Relaxed structures from a DFT study of one added water molecule (whole or as two hydroxyls) in amorphous Ga-Zn oxide (Ga:Zn = 1:1)

They can include metastable forms and reference structures, such as a clean host or a free molecule. Learned potentials proposed many of the starting structures, and made any amorphous part.

A periodic cell (Ga36H2O91Zn36), relaxed in r2SCAN:
165
Lattice="12.6629 0 0 0 12.6629 0 0 0 12.6629" pbc="T T T"
O 12.069 12.06 0.03
Ga 1.261 5.12 0.126
Zn 4.103 6.513 0.064
O 0.846 6.912 0.165
O 9.243 0.839 0.325
O 6.57 1.535 0.321
Zn 2.412 0.593 0.353
O 3.595 2.126 0.403
Ga 0.6 10.689 0.369
Zn 7.622 12.44 0.382
Ga 3.587 9.988 0.484
O 2.303 11.321 0.681
Ga 10.809 0.331 1.052
O 11.797 1.969 1.089
Ga 12.285 7.91 1.095
O 8.017 3.717 1.252
O 8.848 6.318 1.354
Ga 6.962 6.268 1.497
Ga 7.631 9.481 1.533
Ga 9.581 4.552 1.576
O 0.719 4.262 1.723
O 0.447 9.458 1.717
O 7 11.183 1.689
O 6.525 8.065 2.016
O 1.862 1.387 2.114
O 4.114 6.415 2.064
O 3.765 9.282 2.127
Zn 6.848 2.521 2.153
Ga 3.725 2.202 2.253
Ga 0.372 2.477 2.346
O 5.156 3.338 2.447
O 11.543 6.935 2.409
O 9.247 9.165 2.479
H 2.126 4.085 2.58
O 10.291 12.119 2.569
O 4.175 0.449 2.813
Ga 4.847 7.95 2.806
O 10.648 4.17 2.977
Zn 9.746 7.313 2.987
Zn 1.939 9.341 3.007
Zn 12.286 5.297 3.108
O 6.415 5.548 3.113
Zn 5.938 12.229 3.064
O 2.783 3.694 3.212
Ga 4.533 4.931 3.175
O 0.361 12.35 3.316
Ga 2.353 12.64 3.365
O 7.249 1.121 3.486
Ga 10.082 10.476 3.459
H 0.043 11.452 3.492
Zn 9.015 0.363 3.786
O 2.583 10.877 3.992
O 0.022 2.544 4.131
O 1.394 8.071 4.346
O 8.938 6.332 4.364
O 11.541 10.024 4.501
Ga 7.539 5.224 4.552
O 4.84 8.302 4.604
O 5.995 11.026 4.561
Zn 10.158 3.282 4.674
O 8.129 3.494 4.708
O 8.902 11.246 4.653
O 0.686 5.269 4.838
O 3.959 5.503 4.835
Zn 4.291 10.274 4.827
Zn 12.307 0.783 4.876
Zn 1.589 3.406 4.915
O 2.322 0.743 5.063
Ga 6.99 2.095 5.132
Zn 2.362 6.543 5.107
Ga 12.476 8.528 5.113
O 10.259 1.275 5.153
O 5.307 2.646 5.421
O 11.206 7.238 5.373
Ga 7.473 10.516 5.538
O 7.708 8.661 5.714
Ga 6.104 7.687 5.827
Zn 1.878 11.547 5.769
Zn 3.885 1.427 5.883
Zn 9.244 7.428 5.919
Ga 12.003 5.692 6.031
O 6.653 5.926 6.03
Zn 4.482 4.295 6.23
O 10.81 4.308 6.243
O 0.136 12.165 6.291
O 7.651 0.888 6.391
Zn 11.462 10.736 6.443
O 2.698 3.201 6.454
O 3.291 10.449 6.546
Ga 9.476 0.596 6.729
O 12.591 9.149 6.924
O 2.431 7.081 7.02
O 4.65 0.165 7.117
O 7.163 10.989 7.287
O 10.011 11.582 7.275
O 5.362 8.184 7.446
Zn 3.374 8.691 7.374
Ga 9.867 4.796 7.739
O 9.355 6.605 7.728
Ga 6.398 12.653 7.651
O 8.334 3.854 7.844
O 12.218 6.145 7.806
Zn 6.899 5.104 7.854
Zn 0.597 0.161 8.043
O 5.122 4.346 8.015
Ga 1.907 3.069 8.085
Ga 3.766 11.38 8.114
O 0.355 2.123 8.155
Ga 12.446 7.926 8.284
O 9.768 1.296 8.47
Zn 6.554 9.548 8.507
Ga 2.311 6.361 8.669
O 2.404 12.469 8.721
Zn 5.207 2.668 8.924
O 6.561 1.306 8.981
Zn 8.172 2.337 9.033
O 1.671 4.661 8.971
Zn 5.294 6.885 8.956
Zn 11.335 2.285 9.053
O 3.124 9.683 9.071
O 5.383 11.248 9.083
Zn 10.274 11.863 9.148
Ga 9.388 7.585 9.279
O 3.192 2.55 9.355
O 10.753 4.306 9.394
O 11.073 8.451 9.432
O 8.147 8.865 9.546
O 12.173 12.139 9.464
Zn 12.578 5.124 9.636
O 6.934 6.077 9.636
O 0.978 7.313 9.616
O 3.714 6.293 9.818
Ga 2.843 0.901 10.093
O 5.65 8.522 10.114
Zn 3.445 4.398 10.477
Ga 4.078 9.249 10.53
O 8.214 3.504 10.799
O 9.403 6.515 10.845
O 10.142 10.841 10.774
Ga 5.594 11.859 10.789
O 5.222 3.464 10.886
Ga 9.616 4.702 10.854
O 4.463 0.634 10.983
O 11.402 1.801 10.966
Zn 6.588 4.779 11.018
Ga 11.376 9.52 10.967
Zn 8.344 10.205 10.984
Ga 12.441 0.261 11.05
Zn 6.987 7.613 11.122
O 7.316 11.785 11.247
O 1.504 0.832 11.335
Zn 1.457 8.037 11.334
O 0.498 9.784 11.409
O 0.245 4.29 11.479
O 4.615 10.595 11.771
Ga 5.089 2.062 12.063
O 3.281 8.393 12.052
Ga 11.767 3.063 12.226
O 2.982 5.041 12.255
Zn 8.335 2.428 12.427
O 7.984 8.851 12.443
O 10.356 4.248 12.518
O 6.174 6.186 12.469
O 11.04 8.505 12.512
Zn 9.442 7.509 12.57

A periodic cell (Ga36H2O91Zn36), relaxed in HSE06:
165
Lattice="12.6629 0 0 0 12.6629 0 0 0 12.6629" pbc="T T T"
O 12.075 12.062 0.031
Ga 1.26 5.121 0.13
Zn 4.104 6.506 0.07
O 0.844 6.91 0.163
O 9.256 0.823 0.303
O 6.573 1.538 0.316
Zn 2.423 0.583 0.353
O 3.613 2.11 0.406
Ga 0.595 10.682 0.358
Zn 7.621 12.442 0.37
Ga 3.575 9.976 0.476
O 2.297 11.306 0.663
Ga 10.812 0.329 1.05
O 11.802 1.967 1.093
Ga 12.285 7.907 1.089
O 8.041 3.69 1.263
O 8.841 6.309 1.355
Ga 6.958 6.285 1.499
Ga 7.638 9.483 1.535
Ga 9.582 4.551 1.579
O 0.722 4.252 1.717
O 0.445 9.454 1.703
O 7.012 11.181 1.685
O 6.525 8.074 2.019
O 1.868 1.375 2.108
O 4.129 6.418 2.065
O 3.756 9.265 2.114
Zn 6.842 2.522 2.151
Ga 3.731 2.196 2.251
Ga 0.385 2.466 2.344
O 11.545 6.928 2.395
O 5.152 3.335 2.46
O 9.249 9.171 2.481
H 2.125 4.072 2.566
O 10.296 12.122 2.567
O 4.179 0.447 2.805
Ga 4.849 7.956 2.805
O 10.64 4.176 2.983
Zn 9.753 7.312 2.982
Zn 1.932 9.341 3.005
Zn 12.285 5.288 3.098
O 6.418 5.542 3.102
Zn 5.952 12.227 3.067
O 2.78 3.687 3.193
Ga 4.534 4.932 3.172
O 0.37 12.353 3.333
Ga 2.366 12.641 3.367
O 7.259 1.127 3.491
Ga 10.083 10.482 3.455
H 0.046 11.46 3.503
Zn 9.025 0.361 3.8
O 2.593 10.877 3.981
O 0.043 2.543 4.123
O 8.921 6.352 4.36
O 1.381 8.081 4.351
Ga 7.533 5.237 4.547
O 11.538 10.026 4.497
O 4.853 8.303 4.598
O 5.997 11.032 4.571
O 8.901 11.24 4.649
Zn 10.139 3.297 4.686
O 8.116 3.509 4.718
O 0.677 5.276 4.84
O 3.943 5.489 4.825
Zn 4.295 10.272 4.834
Zn 12.319 0.792 4.884
Zn 1.598 3.429 4.905
O 2.34 0.733 5.058
Ga 6.994 2.099 5.131
Zn 2.351 6.547 5.115
Ga 12.464 8.531 5.116
O 10.26 1.284 5.162
O 5.312 2.634 5.423
O 11.198 7.241 5.365
Ga 7.475 10.526 5.545
O 7.701 8.675 5.731
Ga 6.106 7.698 5.833
Zn 1.887 11.549 5.756
Zn 3.891 1.42 5.893
Zn 9.232 7.428 5.925
Ga 11.994 5.702 6.025
O 6.655 5.942 6.024
Zn 4.476 4.278 6.223
O 10.805 4.322 6.247
O 0.149 12.166 6.298
O 7.661 0.897 6.389
Zn 11.468 10.747 6.435
O 2.69 3.192 6.456
O 3.294 10.453 6.55
Ga 9.481 0.604 6.736
O 12.567 9.139 6.927
O 2.432 7.086 7.023
O 4.657 0.16 7.127
O 7.162 11.004 7.29
O 10.02 11.596 7.274
O 5.359 8.186 7.448
Zn 3.372 8.697 7.384
Ga 6.405 0.002 7.644
Ga 9.876 4.807 7.749
O 9.361 6.609 7.735
Zn 6.904 5.1 7.845
O 12.211 6.149 7.795
O 8.349 3.867 7.858
O 5.131 4.342 8.002
Zn 0.603 0.156 8.054
Ga 1.902 3.066 8.084
Ga 3.768 11.381 8.115
O 0.359 2.117 8.158
Ga 12.427 7.921 8.284
O 9.774 1.303 8.471
Zn 6.549 9.549 8.504
Ga 2.29 6.353 8.658
O 2.416 12.475 8.724
Zn 5.203 2.675 8.928
O 6.565 1.315 8.967
Zn 8.179 2.342 9.033
O 1.651 4.658 8.953
Zn 5.28 6.886 8.965
Zn 11.343 2.285 9.063
O 3.118 9.689 9.076
O 5.374 11.233 9.089
Zn 10.285 11.872 9.15
Ga 9.375 7.58 9.286
O 3.184 2.554 9.358
O 10.756 4.314 9.401
O 11.062 8.435 9.44
O 12.175 12.154 9.479
Zn 12.578 5.136 9.646
O 6.919 6.075 9.63
O 0.962 7.303 9.609
O 8.135 8.857 9.552
O 3.693 6.281 9.798
Ga 2.849 0.905 10.093
O 5.635 8.516 10.12
Zn 3.445 4.4 10.478
Ga 4.077 9.263 10.528
O 8.221 3.506 10.807
O 9.385 6.506 10.845
O 10.139 10.823 10.761
Ga 5.587 11.85 10.786
O 5.222 3.463 10.891
Ga 9.62 4.698 10.858
O 4.471 0.635 10.973
O 11.424 1.811 10.976
Zn 6.593 4.778 11.016
Ga 11.366 9.506 10.968
Zn 8.343 10.198 10.99
Ga 12.453 0.271 11.061
Zn 6.979 7.613 11.116
O 7.302 11.771 11.248
O 1.518 0.825 11.336
Zn 1.451 8.032 11.326
O 0.482 9.774 11.408
O 0.239 4.298 11.492
O 4.607 10.597 11.775
O 3.275 8.399 12.038
Ga 5.096 2.057 12.057
Ga 11.77 3.069 12.239
O 2.976 5.043 12.256
Zn 8.344 2.422 12.434
O 7.984 8.844 12.449
O 10.357 4.248 12.522
O 6.177 6.187 12.475
O 11.039 8.49 12.508
Zn 9.438 7.501 12.57

A periodic cell (Ga36H2O91Zn36), relaxed in r2SCAN:
165
Lattice="12.6629 0 0 0 12.6629 0 0 0 12.6629" pbc="T T T"
Zn 4.134 6.507 0.041
Ga 1.293 5.175 0.112
O 12.054 12.049 0.105
O 0.957 6.982 0.238
Ga 0.59 10.656 0.329
Zn 2.408 0.474 0.446
O 9.246 0.881 0.396
O 6.544 1.544 0.414
Zn 7.651 12.458 0.409
O 3.541 2.03 0.547
Ga 3.63 9.915 0.46
O 2.327 11.192 0.542
Ga 10.823 0.398 1.127
Ga 12.315 7.904 1.137
O 11.884 1.926 1.289
O 7.951 3.772 1.304
O 0.435 4.153 1.446
O 8.855 6.344 1.41
Ga 6.98 6.293 1.51
Ga 7.668 9.473 1.532
Ga 9.539 4.565 1.637
O 0.409 9.499 1.749
O 7.065 11.181 1.716
O 6.53 8.091 2.013
O 4.147 6.47 2.052
O 3.769 9.305 2.146
O 1.523 0.679 2.183
Zn 6.85 2.529 2.233
Ga 3.805 2.251 2.352
O 11.592 6.908 2.446
Ga 0.678 2.407 2.467
O 5.148 3.45 2.454
O 9.256 9.132 2.507
O 10.274 12.114 2.607
Ga 4.869 8.003 2.814
O 4.347 0.517 2.874
H 0.32 12.34 2.895
Zn 12.29 5.179 3.036
Zn 9.804 7.279 3.044
Zn 1.929 9.367 2.994
O 2.375 3.088 3.108
O 10.566 4.225 3.063
Zn 6.087 12.2 3.128
Ga 4.627 5.05 3.16
O 6.45 5.621 3.164
Ga 10.015 10.472 3.481
Ga 2.679 12.633 3.479
O 7.296 1.136 3.554
O 0.087 12.091 3.813
Zn 9.078 0.389 3.879
H 12.307 11.209 3.913
O 2.619 10.867 4.015
O 12.62 2.51 4.203
O 8.911 6.378 4.426
O 1.392 8.119 4.371
Ga 7.562 5.22 4.605
O 4.836 8.244 4.63
O 11.469 10.003 4.561
O 5.994 10.977 4.601
Zn 10.2 3.253 4.71
O 3.751 5.286 4.732
O 8.876 11.25 4.699
O 8.131 3.491 4.754
O 0.656 5.252 4.806
Zn 1.617 3.41 4.907
Zn 4.296 10.221 4.902
O 2.359 0.666 5.142
Zn 2.298 6.526 5.08
Ga 12.464 8.523 5.143
Zn 12.296 0.9 5.165
Ga 7.004 2.095 5.214
O 10.235 1.285 5.294
O 5.301 2.619 5.424
O 11.203 7.233 5.411
Ga 7.472 10.508 5.603
O 7.717 8.655 5.783
Zn 1.833 11.514 5.808
Ga 6.123 7.676 5.861
Zn 3.874 1.441 5.997
Ga 11.994 5.666 6.032
O 6.57 5.882 6.04
Zn 9.265 7.434 5.986
Zn 4.452 4.258 6.223
O 10.8 4.296 6.28
O 0.133 12.157 6.449
O 7.634 0.884 6.482
O 2.678 3.148 6.492
Zn 11.441 10.732 6.548
O 3.27 10.431 6.584
Ga 9.452 0.616 6.866
O 2.499 7.028 6.991
O 12.582 9.148 6.952
O 4.643 0.144 7.181
O 7.161 10.981 7.345
Zn 3.374 8.665 7.395
O 10.002 11.595 7.377
O 5.368 8.179 7.465
Ga 6.384 12.635 7.737
Ga 9.833 4.735 7.771
O 12.272 6.128 7.804
O 9.354 6.556 7.761
O 8.299 3.792 7.855
Zn 6.865 5.043 7.872
O 5.089 4.288 8.013
Ga 1.89 3.037 8.127
Zn 0.598 0.151 8.19
O 0.323 2.121 8.217
Ga 3.758 11.357 8.162
Ga 12.457 7.906 8.302
Zn 6.578 9.52 8.537
O 9.76 1.296 8.613
Ga 2.323 6.336 8.653
O 2.406 12.431 8.817
Zn 5.185 2.644 8.986
O 1.69 4.644 8.985
Zn 5.302 6.861 8.965
O 6.544 1.288 9.069
Zn 8.153 2.334 9.136
O 3.152 9.662 9.092
O 5.387 11.243 9.136
Zn 11.355 2.268 9.252
Ga 9.397 7.525 9.316
Zn 10.264 11.904 9.26
O 3.181 2.516 9.401
O 10.729 4.288 9.412
O 11.078 8.391 9.456
Zn 12.573 5.093 9.625
O 6.92 6.017 9.643
O 1.043 7.355 9.587
O 8.169 8.822 9.57
O 12.122 12.292 9.622
O 3.722 6.268 9.816
O 5.691 8.483 10.113
Ga 2.846 0.879 10.176
Zn 3.434 4.387 10.486
Ga 4.139 9.239 10.531
O 10.135 10.789 10.815
Ga 5.621 11.867 10.836
O 8.229 3.501 10.864
Ga 9.68 4.657 10.933
O 9.381 6.47 10.889
O 5.2 3.432 10.966
Ga 11.362 9.469 10.986
Zn 8.332 10.181 11.003
O 4.458 0.61 11.082
Zn 6.591 4.741 11.055
Zn 7.026 7.568 11.122
Ga 12.438 0.39 11.215
O 11.491 1.972 11.199
Zn 1.487 8.037 11.324
O 7.353 11.797 11.275
O 1.535 0.858 11.433
O 0.482 9.751 11.383
O 0.201 4.449 11.46
O 4.724 10.533 11.802
O 3.336 8.348 12.028
Ga 5.038 2.048 12.168
O 3.019 5.016 12.282
Zn 8.324 2.455 12.506
O 6.198 6.179 12.484
O 11.068 8.452 12.535
O 8.007 8.828 12.455
Ga 11.922 3.221 12.551
O 10.354 4.257 12.627
Zn 9.464 7.481 12.6

A periodic cell (Ga36H2O91Zn36), relaxed in HSE06:
165
Lattice="12.6629 0 0 0 12.6629 0 0 0 12.6629" pbc="T T T"
Ga 1.289 5.173 0.114
Zn 4.132 6.504 0.051
O 12.057 12.048 0.104
O 0.952 6.977 0.234
Ga 0.584 10.651 0.325
Zn 2.409 0.466 0.449
O 9.26 0.861 0.372
O 6.546 1.544 0.409
Zn 7.65 12.458 0.398
O 3.556 2.015 0.542
Ga 3.616 9.908 0.454
O 2.318 11.182 0.537
Ga 10.826 0.394 1.127
Ga 12.315 7.899 1.132
O 11.89 1.919 1.288
O 7.978 3.74 1.312
O 0.437 4.144 1.443
O 8.848 6.334 1.411
Ga 6.977 6.314 1.513
Ga 7.677 9.475 1.535
Ga 9.542 4.563 1.638
O 0.411 9.489 1.737
O 7.077 11.18 1.716
O 6.534 8.101 2.021
O 4.166 6.475 2.058
O 3.762 9.293 2.132
O 1.523 0.665 2.187
Zn 6.84 2.53 2.229
Ga 3.807 2.252 2.343
O 11.591 6.901 2.433
Ga 0.679 2.394 2.469
O 5.141 3.453 2.46
O 9.259 9.139 2.509
O 10.271 12.117 2.606
Ga 4.873 8.013 2.813
O 4.35 0.52 2.861
H 0.356 12.353 2.91
Zn 12.287 5.174 3.032
Zn 9.807 7.279 3.039
Zn 1.924 9.363 2.997
O 2.374 3.072 3.095
O 10.559 4.226 3.067
Zn 6.096 12.201 3.128
Ga 4.635 5.056 3.163
O 6.458 5.613 3.154
Ga 10.017 10.478 3.479
Ga 2.694 12.631 3.472
O 7.3 1.143 3.559
O 0.083 12.093 3.812
Zn 9.078 0.384 3.89
H 12.309 11.211 3.901
O 2.628 10.868 4.004
O 12.635 2.501 4.199
O 8.903 6.393 4.424
O 1.378 8.122 4.376
Ga 7.56 5.234 4.603
O 4.851 8.255 4.625
O 11.473 10.009 4.551
O 5.996 10.989 4.61
Zn 10.175 3.272 4.724
O 3.751 5.288 4.726
O 8.875 11.243 4.697
O 8.117 3.505 4.766
O 0.649 5.252 4.811
Zn 1.62 3.408 4.897
Zn 4.299 10.226 4.907
O 2.38 0.659 5.13
Zn 2.286 6.523 5.089
Ga 12.454 8.528 5.147
Zn 12.28 0.897 5.161
Ga 7.006 2.097 5.212
O 10.229 1.292 5.301
O 5.305 2.61 5.42
O 11.2 7.236 5.407
Ga 7.472 10.515 5.608
O 7.71 8.666 5.797
Zn 1.84 11.522 5.794
Ga 6.122 7.685 5.866
Zn 3.881 1.435 6
Ga 11.988 5.674 6.03
O 6.578 5.899 6.037
Zn 9.256 7.431 5.992
Zn 4.445 4.24 6.216
O 10.795 4.311 6.286
O 7.639 0.892 6.482
O 2.672 3.139 6.493
Zn 11.448 10.744 6.538
O 0.143 12.162 6.452
O 3.272 10.44 6.587
Ga 9.452 0.621 6.871
O 2.495 7.036 6.996
O 12.561 9.141 6.954
O 4.647 0.146 7.193
O 7.16 10.992 7.347
Zn 3.372 8.673 7.401
O 10.01 11.606 7.373
O 5.364 8.18 7.467
Ga 6.388 12.644 7.733
Ga 9.841 4.744 7.782
O 12.268 6.134 7.797
O 9.36 6.559 7.769
O 8.312 3.804 7.868
Zn 6.869 5.039 7.866
O 5.099 4.28 8.001
Ga 1.889 3.037 8.126
Zn 0.604 0.152 8.197
O 0.329 2.12 8.222
Ga 3.759 11.36 8.163
Ga 12.442 7.904 8.302
Zn 6.574 9.519 8.534
O 9.763 1.301 8.611
Ga 2.304 6.333 8.645
O 2.416 12.438 8.82
Zn 5.181 2.647 8.992
O 1.675 4.644 8.967
Zn 5.29 6.865 8.975
O 6.549 1.294 9.056
Zn 8.16 2.338 9.135
O 3.148 9.668 9.095
O 5.381 11.233 9.137
Zn 11.362 2.26 9.259
Ga 9.388 7.521 9.323
Zn 10.274 11.909 9.259
O 3.173 2.521 9.406
O 10.732 4.292 9.419
O 11.07 8.377 9.464
Zn 12.573 5.096 9.632
O 6.904 6.015 9.64
O 1.031 7.353 9.581
O 8.159 8.811 9.578
O 12.121 12.314 9.63
O 3.703 6.258 9.797
O 5.678 8.484 10.119
Ga 2.85 0.883 10.177
Zn 3.435 4.391 10.49
Ga 4.134 9.25 10.529
O 10.136 10.771 10.798
Ga 5.613 11.857 10.831
O 8.238 3.501 10.872
Ga 9.685 4.652 10.938
O 9.37 6.46 10.888
O 5.201 3.432 10.972
Ga 11.355 9.456 10.989
Zn 8.335 10.173 11.01
O 4.467 0.612 11.067
Zn 6.599 4.739 11.058
Zn 7.018 7.568 11.116
Ga 12.447 0.396 11.225
O 11.512 1.978 11.206
Zn 1.48 8.034 11.32
O 7.337 11.779 11.277
O 1.545 0.846 11.433
O 0.468 9.744 11.386
O 0.2 4.451 11.468
O 4.705 10.539 11.801
O 3.331 8.352 12.018
Ga 5.045 2.041 12.16
O 3.012 5.021 12.284
Zn 8.337 2.445 12.512
O 6.202 6.181 12.492
O 11.067 8.438 12.533
O 8.008 8.821 12.463
Ga 11.926 3.224 12.56
O 10.36 4.259 12.631
Zn 9.461 7.471 12.599
